Relaxed point defects in InGeSe (R-3m)

Each is one defect in a periodic cell, named by the atoms that it adds and removes. Nearby atoms may have rearranged, and its site needn't be the most stable one. Unless it was free, the lattice is the bulk crystal's, which may come from another functional.

Se in place of one In atom (Ge16In15Se17, charge -2, atomic moments summing to 0.6 μB), loosely relaxed in r2SCAN+rVV10:
48
Lattice="2.008 -10.4337 0 -10.0398 -3.4779 0 0 -4.6372 -11.7152" pbc="T T T"
Ge 0.046 -13.831 -11.545
Ge -6.049 -17.358 -11.257
Ge -8.049 -13.911 -11.327
Ge -6.039 -10.405 -11.302
Ge -2.026 -10.398 -11.288
Ge -4.005 -6.892 -11.259
Ge -4.028 -13.91 -11.204
Ge -0.029 -6.903 -11.234
Se 0.588 -14.006 -9.27
In -8.14 -14.069 -8.701
In -6.074 -10.473 -8.677
In -2.007 -10.504 -8.658
In -3.958 -14.053 -8.563
In -8.295 -7.055 -8.611
In -4.021 -6.854 -8.607
In -0.044 -6.849 -8.569
Se -8.056 -11.723 -7.504
Se -0.07 -11.733 -7.453
Se -4.058 -11.643 -7.453
Se -6.036 -8.148 -7.526
Se -6.108 -15.133 -7.438
Se -2.031 -8.17 -7.435
Se -4.153 -4.744 -7.192
Se 0.316 -4.918 -6.939
Se -8.023 -13.887 -4.373
Se -5.955 -10.344 -4.402
Se -4.042 -13.843 -4.266
Se -2.012 -10.397 -4.317
Se -4.016 -6.893 -4.303
Se -2.009 -3.456 -4.348
Se -8.006 -6.906 -4.249
Se -0.026 -6.936 -4.237
In -7.945 -11.543 -3.161
In 0.016 -11.576 -3.085
In -4.027 -11.523 -3.008
In -5.986 -8.088 -3.008
In -2.055 -8.099 -3.008
In -8.053 -4.58 -3.004
In -4.012 -4.572 -3.026
In -0.009 -4.581 -3.02
Ge -7.965 -11.534 -0.571
Ge -2.014 -1.135 -0.469
Ge -4.034 -11.563 -0.374
Ge -6.022 -8.098 -0.372
Ge -2.086 -8.072 -0.404
Ge -8.068 -4.597 -0.386
Ge -4.033 -4.574 -0.387
Ge -0.021 -4.582 -0.386

Se in place of one Ge atom (Ge15In16Se17, charge -2), loosely relaxed in r2SCAN+rVV10:
48
Lattice="2.008 -10.4337 0 -10.0398 -3.4779 0 0 -4.6372 -11.7152" pbc="T T T"
Ge -6.225 -17.275 -11.474
Ge -7.996 -14.042 -11.488
Ge -3.83 -13.828 -11.469
Ge -1.954 -10.513 -11.467
Ge -6.048 -10.456 -11.369
Ge -4.146 -6.982 -11.299
Ge 0.067 -7.037 -11.285
Se 0.5 -14.592 -10.405
In -8.069 -14.041 -8.853
In -4.066 -13.97 -8.841
In -2.041 -10.502 -8.838
In -8.178 -7.001 -8.817
In -6.084 -10.521 -8.741
In -4.105 -7.021 -8.674
In -0.026 -6.962 -8.655
In -0.087 -14.184 -7.913
Se -6.064 -15.119 -7.501
Se -8.057 -11.753 -7.486
Se -4.028 -11.653 -7.515
Se -6.152 -8.192 -7.506
Se -2.059 -8.188 -7.476
Se -0.045 -11.622 -7.437
Se -4.326 -4.803 -7.219
Se 0.172 -4.786 -7.125
Se -5.835 -10.228 -4.542
Se -4.011 -6.775 -4.389
Se 0.007 -6.844 -4.372
Se -8.024 -13.781 -4.326
Se -4.046 -13.784 -4.295
Se -1.956 -10.292 -4.294
Se -7.996 -6.837 -4.313
Se -2.004 -3.219 -4.132
In -7.832 -11.34 -3.161
In -3.992 -11.439 -3.067
In -5.954 -8.018 -3.092
In 0.037 -4.566 -3.074
In -2.049 -7.926 -2.986
In -8.06 -4.531 -3.032
In -4.037 -4.513 -3.038
In 0.035 -11.241 -2.862
Ge -8.43 -11.678 -0.621
Ge 0.061 -4.657 -0.452
Ge -4.109 -11.536 -0.435
Ge -1.535 -8.24 -0.414
Ge -5.983 -8.144 -0.448
Ge -4.014 -4.657 -0.415
Ge -8.056 -4.575 -0.41
Ge -2.025 -1.312 -0.223

Se in place of one Ge atom (Ge15In16Se17, charge -4), loosely relaxed in r2SCAN+rVV10:
48
Lattice="2.008 -10.4337 0 -10.0398 -3.4779 0 0 -4.6372 -11.7152" pbc="T T T"
Ge -6.197 -17.26 -11.504
Ge -8.08 -13.976 -11.489
Ge -3.831 -13.859 -11.451
Ge -1.945 -10.593 -11.471
Ge -3.972 -6.876 -11.467
Ge -6.059 -10.419 -11.432
Ge -0.186 -6.787 -11.428
Se 0.715 -14.067 -9.871
In -8.159 -14.089 -8.852
In -8.388 -7.024 -8.864
In -4.053 -14.006 -8.824
In -6.095 -10.466 -8.81
In -2.005 -10.495 -8.818
In -4.066 -6.962 -8.835
In -0.08 -6.857 -8.772
Se -8.087 -11.7 -7.634
Se -4.058 -11.649 -7.571
Se -6.103 -8.128 -7.642
Se -6.104 -15.134 -7.539
Se -2.07 -8.14 -7.536
In -1.943 -3.624 -7.4
Se -0.071 -11.394 -7.212
Se -4.296 -4.822 -7.247
Se 0.366 -4.944 -6.964
Se -5.895 -10.322 -4.517
Se -7.995 -13.861 -4.427
Se -1.976 -10.374 -4.397
Se -1.994 -3.479 -4.412
Se -4.014 -13.852 -4.286
Se 0.019 -6.973 -4.289
Se -7.985 -6.912 -4.275
Se -3.98 -6.914 -4.334
In -7.843 -11.522 -3.081
In -3.966 -11.471 -3.086
In -5.956 -8.121 -3.057
In 0.027 -4.66 -3.062
In -8.081 -4.562 -3.052
In -4.002 -4.61 -3.053
In 0.045 -11.541 -3.004
In -2.013 -8.117 -2.932
Ge -8.476 -11.697 -0.507
Ge -4.072 -11.567 -0.453
Ge -0.131 -11.057 -0.353
Ge -1.477 -8.411 -0.353
Ge -5.989 -8.154 -0.412
Ge -8.117 -4.566 -0.441
Ge -3.975 -4.635 -0.41
Ge -0.042 -4.524 -0.422

Se in place of one Ge atom (Ge15In16Se17, charge -1, atomic moments summing to 0.5 μB), loosely relaxed in r2SCAN+rVV10:
48
Lattice="2.008 -10.4337 0 -10.0398 -3.4779 0 0 -4.6372 -11.7152" pbc="T T T"
Ge -2.018 -10.507 -11.451
Ge -6.023 -17.341 -11.357
Ge -8.014 -13.929 -11.364
Ge -3.928 -13.838 -11.44
Ge -6.024 -10.423 -11.333
Ge 0.057 -7.049 -11.3
Ge -4.078 -6.94 -11.287
Se 0.722 -14.443 -10.717
In -4.065 -13.938 -8.808
In -2.057 -10.478 -8.821
In -8.042 -13.981 -8.744
In -6.055 -10.486 -8.701
In -8.087 -7.003 -8.716
In -4.06 -7.011 -8.665
In -0.004 -6.989 -8.666
In -0.012 -14.093 -8.212
Se -6.039 -15.11 -7.453
Se -4.022 -11.642 -7.469
Se -0.041 -11.606 -7.454
Se -2.031 -8.182 -7.455
Se -8.038 -11.69 -7.428
Se -6.072 -8.173 -7.428
Se -4.192 -4.73 -7.325
Se 0.132 -4.771 -7.205
Se -5.998 -10.314 -4.391
Se -0.065 -6.876 -4.353
Se -4.082 -6.821 -4.402
Se -8.065 -13.837 -4.313
Se -4.076 -13.815 -4.332
Se -2.031 -10.315 -4.332
Se -8.052 -6.856 -4.319
Se -2.042 -3.315 -4.209
In -8.043 -11.466 -3.141
In -4.025 -11.495 -3.074
In -6.024 -8.021 -3.074
In -4.08 -4.554 -3.057
In -0.002 -4.582 -3.065
In -0.052 -11.375 -2.972
In -2.128 -7.973 -2.984
In -8.06 -4.556 -3.029
Ge -8.026 -11.561 -0.511
Ge -4.027 -11.538 -0.444
Ge -1.719 -8.241 -0.399
Ge -6.017 -8.099 -0.439
Ge 0.01 -4.684 -0.444
Ge -8.044 -4.609 -0.402
Ge -4.027 -4.606 -0.428
Ge -1.99 -1.311 -0.334

Se in place of one Ge atom (Ge15In16Se17, charge -3, atomic moments summing to 0.6 μB), loosely relaxed in r2SCAN+rVV10:
48
Lattice="2.008 -10.4337 0 -10.0398 -3.4779 0 0 -4.6372 -11.7152" pbc="T T T"
Ge -8.053 -14.038 -11.498
Ge -1.983 -10.546 -11.489
Ge -6.211 -17.305 -11.436
Ge -3.875 -13.858 -11.444
Ge -6.047 -10.433 -11.414
Ge -0.035 -6.99 -11.425
Ge -4.054 -6.937 -11.396
Se 0.413 -14.732 -9.984
In -8.088 -13.943 -8.863
In -2.024 -10.431 -8.851
In -4.029 -13.952 -8.813
In -6.079 -10.449 -8.789
In -8.155 -7.002 -8.785
In -4.004 -6.894 -8.772
In -0.135 -6.759 -8.801
Se -8.099 -11.62 -7.597
Se -4.025 -11.602 -7.557
Se -6.027 -8.124 -7.567
Se -6.085 -15.079 -7.54
In 0.004 -14.063 -7.505
Se -2.03 -8.114 -7.507
Se -0.043 -11.441 -7.363
Se -4.345 -4.79 -7.178
Se 0.342 -4.81 -7.015
Se -5.927 -10.307 -4.469
Se -8.002 -13.801 -4.389
Se 0.026 -6.951 -4.362
Se -1.996 -3.406 -4.404
Se -4.026 -13.801 -4.306
Se -1.999 -10.322 -4.339
Se -7.968 -6.863 -4.289
Se -3.978 -6.885 -4.339
In -4.002 -11.459 -3.052
In 0.04 -11.448 -3.055
In -5.953 -8.078 -3.056
In -4.014 -4.569 -3.088
In 0.034 -4.639 -3.137
In -7.891 -11.452 -3.017
In -8.064 -4.527 -3.049
In -1.986 -8.02 -2.925
Ge -0.001 -4.65 -0.504
Ge -4.001 -4.634 -0.451
Ge -4.104 -11.572 -0.422
Ge 1.562 -8.288 -0.441
Ge -6.012 -8.15 -0.42
Ge -8.079 -4.585 -0.438
Ge -2.05 -1.055 -0.377
Ge -1.56 -8.318 -0.327

Ge in place of one In atom (Ge33In31Se32, charge +1), relaxed in r2SCAN+rVV10:
96
Lattice="8.0318 -4.6372 -11.7152 0 9.2744 -11.7152 8.0318 4.6372 11.7152" pbc="T T T"
In 8.036 2.296 -20.394
In 6.031 5.773 -20.396
In 10.045 5.776 -20.395
Se 8.038 4.617 -19.129
Se 8.031 2.346 -16.022
Se 6.027 5.815 -16.021
Se 10.031 5.813 -16.025
In 8.029 4.661 -14.751
Ge 8.036 -2.32 -12.131
Ge 6.041 1.162 -12.141
Ge 10.024 1.166 -12.14
Ge 4.026 4.647 -12.138
Ge 8.03 4.641 -12.129
Ge 12.035 4.649 -12.142
Ge 2.011 8.114 -12.128
Ge 6.022 8.104 -12.135
Ge 10.046 8.101 -12.138
Ge 14.059 8.113 -12.13
Ge 8.036 -0.01 -11.289
Ge 6.025 3.474 -11.302
Ge 10.039 3.478 -11.302
Ge 4.016 6.956 -11.288
Ge 8.035 6.957 -11.298
Ge 12.057 6.956 -11.288
In 4.049 0.013 -8.711
In 8.038 -0.023 -8.665
In 12.026 0.014 -8.709
In 2.061 3.462 -8.712
In 6.039 3.464 -8.682
In 10.034 3.463 -8.682
In 14.016 3.462 -8.71
In 4.018 6.933 -8.663
In 8.036 6.921 -8.678
In 12.054 6.931 -8.664
In 6.048 10.366 -8.707
In 10.031 10.367 -8.707
Se 6 -1.181 -7.407
Se 10.074 -1.179 -7.406
Se 4.024 2.299 -7.41
Se 8.035 2.3 -7.411
Se 12.049 2.302 -7.411
Se 1.995 5.751 -7.405
Se 6.028 5.776 -7.408
Se 10.044 5.775 -7.408
Se 14.075 5.75 -7.405
Se 4.031 9.278 -7.405
Se 8.039 9.251 -7.406
Se 12.042 9.276 -7.405
Se 4.008 0.015 -4.302
Se 8.031 0.038 -4.26
Se 12.055 0.014 -4.305
Se 1.999 3.494 -4.308
Se 6.026 3.5 -4.277
Se 10.035 3.501 -4.278
Se 14.063 3.492 -4.308
Se 4.031 6.966 -4.264
Se 8.032 6.973 -4.278
Se 12.032 6.968 -4.263
Se 6.02 10.465 -4.31
Se 10.04 10.464 -4.308
In 6.013 -1.145 -3.039
In 10.047 -1.148 -3.043
In 4.003 2.336 -3.044
In 12.056 2.335 -3.047
In 8.03 2.36 -3.01
In 1.995 5.814 -3.045
In 6.039 5.81 -3.012
In 10.023 5.81 -3.013
In 14.065 5.813 -3.045
In 4.01 9.309 -3.046
In 8.028 9.311 -3.048
In 12.047 9.31 -3.042
Ge 4.008 2.315 -0.422
Ge 8.037 2.298 -0.38
Ge 12.066 2.31 -0.425
Ge 6.007 5.808 -0.381
Ge 10.06 5.804 -0.381
Ge 8.031 9.288 -0.425
Ge 6.012 1.146 0.402
Ge 10.064 1.142 0.4
Ge 2.008 1.153 0.418
Ge 14.069 1.152 0.418
Ge 3.995 4.632 0.399
Ge 8.034 4.634 0.406
Ge 12.075 4.626 0.397
Ge 6.018 8.138 0.397
Ge 10.045 8.134 0.397
Ge 8.037 11.597 0.42
Ge 8.034 4.62 2.93
Se 6.191 3.548 4.12
Se 9.877 3.553 4.117
Se 8.039 6.752 4.12
Se 8.033 4.657 7.424
In 6.026 3.501 8.684
In 10.035 3.501 8.687
In 8.03 6.975 8.683

Se in place of one Ge atom (Ge31In32Se33, charge +2), relaxed in r2SCAN+rVV10:
96
Lattice="8.0318 -4.6372 -11.7152 0 9.2744 -11.7152 8.0318 4.6372 11.7152" pbc="T T T"
In 8.036 2.296 -20.369
In 6.036 5.77 -20.369
In 10.041 5.772 -20.369
Se 8.038 4.613 -19.107
Se 8.027 2.349 -16.002
Se 6.026 5.819 -15.999
Se 10.028 5.818 -16.003
In 8.026 4.663 -14.73
Ge 8.039 -2.322 -12.121
Ge 6.033 1.175 -12.124
Ge 10.017 1.179 -12.122
Ge 4.027 4.641 -12.12
Ge 8.023 4.645 -12.111
Ge 12.019 4.649 -12.123
Ge 2.008 8.115 -12.119
Ge 6.026 8.106 -12.116
Ge 10.032 8.101 -12.122
Ge 14.063 8.111 -12.119
Ge 8.03 -0.018 -11.264
Ge 6.023 3.479 -11.268
Ge 10.03 3.483 -11.268
Ge 4.007 6.96 -11.265
Ge 8.03 6.956 -11.267
Ge 12.062 6.965 -11.262
In 2.059 3.491 -8.654
In 6.042 3.467 -8.65
In 4.081 0 -8.646
In 8.036 -0.023 -8.645
In 11.991 0.003 -8.646
In 10.025 3.468 -8.65
In 14.007 3.494 -8.65
In 4.019 6.93 -8.647
In 8.034 6.916 -8.65
In 12.051 6.931 -8.644
In 10.055 10.345 -8.646
In 6.018 10.351 -8.649
Se 6.037 -1.19 -7.374
Se 10.034 -1.188 -7.374
Se 4.027 2.303 -7.386
Se 8.033 2.294 -7.384
Se 12.038 2.306 -7.384
Se 2.008 5.781 -7.377
Se 6.023 5.779 -7.38
Se 10.045 5.78 -7.381
Se 14.061 5.785 -7.375
Se 4.009 9.249 -7.377
Se 8.035 9.245 -7.385
Se 12.066 9.249 -7.374
Se 4.012 0.016 -4.288
Se 12.049 0.013 -4.289
Se 1.999 3.503 -4.292
Se 6.011 3.492 -4.288
Se 10.054 3.487 -4.295
Se 14.063 3.501 -4.293
Se 4.017 6.976 -4.253
Se 8.028 6.99 -4.291
Se 12.037 6.974 -4.253
Se 6.015 10.46 -4.293
Se 10.042 10.459 -4.292
Se 8.029 0.033 -4.247
In 8.033 2.37 -3.066
In 6.038 5.808 -3.072
In 10.015 5.802 -3.075
In 6.008 -1.144 -3.016
In 10.049 -1.144 -3.022
In 3.988 2.329 -3.035
In 12.073 2.328 -3.037
In 1.987 5.815 -3.024
In 14.066 5.814 -3.025
In 4.007 9.317 -3.025
In 8.028 9.326 -3.037
In 12.047 9.314 -3.021
Ge 8.045 2.19 -0.425
Ge 3.999 2.313 -0.416
Ge 12.083 2.301 -0.416
Ge 5.896 5.871 -0.43
Ge 10.163 5.854 -0.431
Ge 8.03 9.294 -0.418
Ge 2.006 1.15 0.441
Ge 14.082 1.144 0.442
Ge 8.039 11.598 0.442
Ge 10.099 1.146 0.461
Ge 5.984 1.152 0.456
Ge 3.975 4.608 0.458
Se 8.017 4.647 0.455
Ge 12.089 4.594 0.459
Ge 6.028 8.165 0.455
Ge 10.027 8.153 0.452
In 8.032 4.611 3.253
Se 5.992 3.441 4.272
Se 10.075 3.437 4.266
Se 8.03 6.968 4.265
Se 8.031 4.657 7.42
In 6.03 3.503 8.693
In 10.031 3.503 8.694
In 8.031 6.971 8.69

One interstitial Ge atom (Ge33In32Se32, charge +2), relaxed in r2SCAN+rVV10:
97
Lattice="8.0318 -4.6372 -11.7152 0 9.2744 -11.7152 8.0318 4.6372 11.7152" pbc="T T T"
In 9.985 5.746 -20.482
In 8.043 2.288 -20.371
In 6.023 5.788 -20.373
Se 8.046 4.626 -19.126
Se 8.019 2.339 -16.04
Se 6.017 5.81 -16.042
Se 10.065 5.823 -15.955
In 7.943 4.608 -14.734
Ge 8.02 -2.319 -12.155
Ge 10.036 1.174 -12.158
Ge 1.999 8.108 -12.151
Ge 6.031 8.11 -12.152
Ge 6.025 1.156 -12.13
Ge 4.015 4.645 -12.124
Ge 8.042 4.644 -12.107
Ge 12.046 4.633 -12.061
Ge 10.033 8.116 -12.07
Ge 14.058 8.117 -12.066
Ge 8.048 -0.008 -11.326
Ge 6.026 3.475 -11.303
Ge 10.036 3.465 -11.273
Ge 4.017 6.975 -11.315
Ge 8.02 6.956 -11.277
Ge 12.047 6.955 -11.266
In 12.052 0.051 -8.774
In 6.087 10.384 -8.766
In 4.022 -0.026 -8.68
In 7.951 0.031 -8.699
In 2.009 3.464 -8.676
In 6.032 3.462 -8.676
In 10.032 3.459 -8.653
In 14.072 3.461 -8.654
In 4.022 6.851 -8.688
In 8.03 6.924 -8.656
In 10.053 10.423 -8.66
In 12.053 6.933 -8.647
Se 10.067 -1.186 -7.486
Se 4.019 9.298 -7.47
Se 6.027 -1.169 -7.387
Se 4.019 2.3 -7.433
Se 8.027 2.299 -7.385
Se 12.052 2.288 -7.411
Se 2.021 5.774 -7.389
Se 6.023 5.773 -7.385
Se 10.04 5.779 -7.399
Se 14.064 5.779 -7.399
Se 8.026 9.263 -7.413
Se 12.053 9.258 -7.403
Se 4.012 0.017 -4.313
Se 8.039 0.012 -4.304
Se 2 3.496 -4.317
Se 6.025 3.496 -4.317
Se 10.043 3.501 -4.33
Se 14.044 3.5 -4.327
Se 4.012 6.986 -4.305
Se 8.038 6.976 -4.33
Se 12.046 6.974 -4.282
Se 10.038 10.445 -4.328
Se 12.047 -0.023 -4.247
Se 5.998 10.462 -4.228
In 6.012 -1.149 -3.057
In 4.011 2.342 -3.069
In 8.035 2.35 -3.061
In 1.992 5.814 -3.062
In 6.033 5.815 -3.063
In 9.978 -1.111 -2.953
In 12.043 2.423 -3.028
In 10.033 5.813 -3.039
In 14.056 5.811 -3.039
In 8.114 9.244 -3.016
In 12.043 9.301 -3.035
In 4.011 9.224 -2.943
Ge 4.017 2.32 -0.45
Ge 8.044 2.317 -0.44
Ge 12.047 2.3 -0.4
Ge 6.029 5.81 -0.443
Ge 10.038 5.799 -0.412
Ge 8.017 9.282 -0.39
Ge 4.018 4.642 0.345
Ge 2.006 1.158 0.351
Ge 6.031 1.158 0.352
Ge 10.034 1.164 0.435
Ge 14.065 1.166 0.437
Ge 8.022 4.629 0.39
Ge 12.05 4.629 0.409
Ge 6.029 8.101 0.442
Ge 10.04 8.118 0.415
Ge 8.044 11.594 0.44
In 8.124 4.667 3.018
Se 5.999 3.45 4.237
Se 10.048 3.464 4.326
Se 8.045 6.936 4.324
Ge 4.023 2.319 5.855
Se 8.019 4.649 7.411
In 10.042 3.487 8.658
In 8.021 6.987 8.655
In 6.08 3.53 8.768

In in place of one Ge atom (Ge31In33Se32, charge -1), relaxed in r2SCAN+rVV10:
96
Lattice="8.0318 -4.6372 -11.7152 0 9.2744 -11.7152 8.0318 4.6372 11.7152" pbc="T T T"
In 8.037 2.29 -20.402
In 6.027 5.773 -20.406
In 10.044 5.771 -20.405
Se 8.035 4.613 -19.145
Se 8.032 2.333 -16.006
Se 6.022 5.816 -16.016
Se 10.042 5.816 -16.009
In 8.029 4.659 -14.755
Ge 8.032 -2.319 -12.129
Ge 6.038 1.147 -12.128
Ge 10.035 1.147 -12.131
Ge 8.037 4.635 -12.134
Ge 12.053 4.644 -12.133
Ge 4.027 4.655 -12.134
Ge 2.011 8.112 -12.128
Ge 6.015 8.097 -12.133
Ge 10.056 8.108 -12.13
Ge 14.056 8.112 -12.126
Ge 8.037 0.003 -11.315
Ge 6.03 3.471 -11.313
Ge 10.047 3.47 -11.315
Ge 4.025 6.95 -11.306
Ge 12.044 6.944 -11.317
Ge 8.039 6.952 -11.311
In 8.035 -0.026 -8.698
In 6.017 3.447 -8.696
In 10.05 3.449 -8.697
In 4.021 6.928 -8.689
In 8.036 6.94 -8.693
In 12.053 6.929 -8.7
In 6.032 10.437 -8.686
In 10.037 10.442 -8.688
Se 6.027 -1.178 -7.441
Se 10.042 -1.179 -7.442
Se 4.014 2.292 -7.429
Se 8.033 2.297 -7.439
Se 12.051 2.295 -7.428
Se 2.016 5.771 -7.436
Se 6.03 5.77 -7.435
Se 10.042 5.773 -7.437
Se 14.054 5.769 -7.442
Se 4.02 9.247 -7.438
Se 12.047 9.247 -7.444
Se 8.035 9.255 -7.428
Se 8.031 -0.019 -4.351
Se 3.985 6.991 -4.355
Se 4.019 0.027 -4.283
Se 12.045 0.025 -4.282
Se 2.017 3.495 -4.285
Se 6.029 3.497 -4.292
Se 10.036 3.499 -4.288
Se 14.047 3.495 -4.284
Se 8.035 6.97 -4.293
Se 12.08 6.993 -4.348
Se 6.031 10.443 -4.283
Se 10.033 10.444 -4.284
In 6.035 -1.137 -3.039
In 10.026 -1.135 -3.035
In 4.03 2.349 -3.017
In 8.031 2.292 -3.042
In 12.033 2.348 -3.018
In 2.02 5.824 -3.036
In 5.986 5.84 -3.05
In 10.079 5.84 -3.041
In 14.044 5.824 -3.033
In 4.013 9.28 -3.038
In 8.031 9.276 -3.015
In 12.05 9.285 -3.039
Ge 5.952 5.838 -0.454
Ge 8.025 2.231 -0.447
Ge 4.031 2.322 -0.402
Ge 12.032 2.327 -0.404
Ge 10.111 5.845 -0.446
Ge 8.036 9.258 -0.4
Ge 6.031 1.117 0.405
Ge 10.028 1.134 0.403
Ge 2.015 1.158 0.408
Ge 14.049 1.16 0.407
Ge 4.005 4.653 0.405
Ge 12.062 4.655 0.405
Ge 6.002 8.114 0.405
Ge 10.08 8.127 0.405
Ge 8.035 11.583 0.411
In 8.034 4.635 0.47
In 4.051 4.604 3.028
In 12.017 4.599 3.028
In 6.05 8.065 3.026
In 10.018 8.068 3.028
In 8.037 4.606 3.194
Se 5.966 3.418 4.399
Se 10.104 3.417 4.408
Se 8.034 7 4.398
Se 8.031 4.654 7.436
In 6.015 3.491 8.686
In 10.047 3.492 8.684
In 8.031 6.986 8.684
